Relaxed crystal structures

NaNiFeF6 (R3), relaxed in r2SCAN+U:
{"group": "R3", "cell": {"a": 5.406, "c": 13.398}, "sites": [["Na", "3a", 0, 0, 0.214], ["Ni", "3a", 0, 0, -0.02], ["Fe", "3a", 0, 0, 0.4803], ["F", "9b", 0.0069, 0.4189, 0.2304], ["F", "9b", 0.9993, 0.5715, 0.7343]]}
